Relaxed structures from a DFT study of these cases:
- Mg in place of one Mo atom in the top plane of the stepped Mo(321) surface
- Mg in place of one Mo atom 0.7 Å below the stepped Mo(321) surface
- Mg in place of one Mo atom 2.3 Å below the stepped Mo(321) surface
- Mg in place of one Mo atom 4.0 Å below the stepped Mo(321) surface

They can include metastable forms, forms that only their symmetry keeps from distorting, and reference structures, such as a clean host or a free molecule. Many lattices were held, and may come from another functional. Learned potentials proposed many of the starting structures, and made any amorphous part.

A slab (1 Mg and 38 Mo atoms), relaxed in rev-vdW-DF2 with the first 12 atoms held:
39
Lattice="8.1806 0 0 -3.6358 6.802 0 0 0 23.6" pbc="T T F"
Mo 0.909 1.943 5.5
Mo 3.636 1.943 5.5
Mo 6.363 1.943 5.5
Mo 0 4.373 6.341
Mo 2.727 4.373 6.341
Mo 5.454 4.373 6.341
Mo 0 0 7.183
Mo 2.727 0 7.183
Mo 5.454 0 7.183
Mo -0.909 2.429 8.025
Mo 1.818 2.429 8.025
Mo 4.545 2.429 8.025
Mo -1.849 4.843 8.815
Mo 0.875 4.847 8.809
Mo 3.61 4.838 8.806
Mo 0.879 0.468 9.675
Mo 3.609 0.47 9.686
Mo 6.33 0.47 9.689
Mo -0.01 2.907 10.519
Mo 2.714 2.91 10.525
Mo 5.453 2.912 10.539
Mo -0.907 5.339 11.38
Mo 1.826 5.342 11.362
Mo 4.55 5.347 11.371
Mo 1.82 0.961 12.219
Mo 4.547 0.956 12.219
Mo 7.286 0.955 12.236
Mo 3.627 3.394 13.024
Mo 6.355 3.38 13.043
Mo 0.871 3.397 13.078
Mo -2.756 5.776 13.921
Mo 2.699 5.837 13.899
Mo 0.01 5.862 13.881
Mo -0.03 1.397 14.619
Mo 2.665 1.415 14.626
Mo 5.401 1.492 14.639
Mo 1.859 3.809 15.349
Mo 4.364 3.863 15.362
Mg -1.001 3.945 15.809

A slab (1 Mg and 38 Mo atoms), relaxed in rev-vdW-DF2 with the first 12 atoms held:
39
Lattice="8.1806 0 0 -3.6358 6.802 0 0 0 23.6" pbc="T T F"
Mo 0.909 1.943 5.5
Mo 3.636 1.943 5.5
Mo 6.363 1.943 5.5
Mo 0 4.373 6.341
Mo 2.727 4.373 6.341
Mo 5.454 4.373 6.341
Mo 0 0 7.183
Mo 2.727 0 7.183
Mo 5.454 0 7.183
Mo -0.909 2.429 8.025
Mo 1.818 2.429 8.025
Mo 4.545 2.429 8.025
Mo -1.85 4.846 8.802
Mo 0.879 4.848 8.812
Mo 3.599 4.852 8.815
Mo 0.885 0.467 9.677
Mo 3.611 0.467 9.689
Mo 6.344 0.475 9.689
Mo -0.018 2.909 10.52
Mo 2.71 2.914 10.514
Mo 5.44 2.915 10.52
Mo -0.902 5.336 11.363
Mo 1.816 5.335 11.386
Mo 4.551 5.338 11.36
Mo 7.281 0.949 12.222
Mo 1.802 0.98 12.244
Mo 4.55 0.979 12.205
Mo 3.636 3.42 13.032
Mo -1.786 3.366 13.063
Mo 0.911 3.385 13.07
Mo -2.724 5.786 13.86
Mo -0.036 5.844 13.907
Mo 2.695 5.869 13.913
Mo 2.731 1.424 14.626
Mo 5.309 1.479 14.616
Mg -0.076 1.297 15.175
Mo 1.77 3.802 15.35
Mo 4.49 3.905 15.363
Mo -0.995 4.013 15.38

A slab (1 Mg and 38 Mo atoms), relaxed in rev-vdW-DF2 with the first 12 atoms held:
39
Lattice="8.1806 0 0 -3.6358 6.802 0 0 0 23.6" pbc="T T F"
Mo 0.909 1.943 5.5
Mo 3.636 1.943 5.5
Mo 6.363 1.943 5.5
Mo 0 4.373 6.341
Mo 2.727 4.373 6.341
Mo 5.454 4.373 6.341
Mo 0 0 7.183
Mo 2.727 0 7.183
Mo 5.454 0 7.183
Mo -0.909 2.429 8.025
Mo 1.818 2.429 8.025
Mo 4.545 2.429 8.025
Mo -1.854 4.847 8.812
Mo 0.877 4.846 8.801
Mo 3.599 4.851 8.807
Mo 0.878 0.47 9.672
Mo 3.602 0.456 9.68
Mo 6.336 0.461 9.685
Mo -0.017 2.912 10.54
Mo 2.714 2.906 10.51
Mo 5.42 2.898 10.478
Mo -0.886 5.385 11.343
Mo 1.821 5.344 11.373
Mo 4.553 5.339 11.397
Mo 1.841 0.948 12.233
Mo 7.296 0.94 12.209
Mo 4.575 0.987 12.244
Mg -1.808 3.407 13.036
Mo 0.956 3.39 13.033
Mo 3.614 3.396 13.051
Mo -2.77 5.839 13.948
Mo -0.031 5.753 13.943
Mo 2.696 5.828 13.944
Mo 2.666 1.405 14.649
Mo -0.103 1.503 14.612
Mo 5.339 1.39 14.667
Mo 4.542 3.834 15.316
Mo 1.749 3.823 15.435
Mo -0.742 3.894 15.518

A slab (1 Mg and 38 Mo atoms), relaxed in rev-vdW-DF2 with the first 12 atoms held:
39
Lattice="8.1806 0 0 -3.6358 6.802 0 0 0 23.6" pbc="T T F"
Mo 0.909 1.943 5.5
Mo 3.636 1.943 5.5
Mo 6.363 1.943 5.5
Mo 0 4.373 6.341
Mo 2.727 4.373 6.341
Mo 5.454 4.373 6.341
Mo 0 0 7.183
Mo 2.727 0 7.183
Mo 5.454 0 7.183
Mo -0.909 2.429 8.025
Mo 1.818 2.429 8.025
Mo 4.545 2.429 8.025
Mo 0.87 4.844 8.806
Mo 3.589 4.834 8.781
Mo -1.862 4.851 8.835
Mo 6.348 0.449 9.702
Mo 0.907 0.507 9.662
Mo 3.607 0.472 9.671
Mo -0.013 2.899 10.519
Mo 2.731 2.932 10.54
Mo 5.452 2.867 10.505
Mo -0.861 5.341 11.388
Mo 1.765 5.342 11.376
Mg 4.543 5.337 11.367
Mo 1.809 0.934 12.222
Mo 4.552 0.962 12.238
Mo 7.268 0.997 12.252
Mo 6.36 3.402 13.042
Mo 0.91 3.394 13.069
Mo 3.622 3.357 13.077
Mo 2.719 5.819 13.886
Mo -2.72 5.849 13.979
Mo -0.027 5.819 13.954
Mo -0.058 1.455 14.647
Mo 5.378 1.431 14.663
Mo 2.672 1.45 14.654
Mo -0.968 3.846 15.39
Mo 4.537 3.837 15.386
Mo 1.789 3.858 15.38
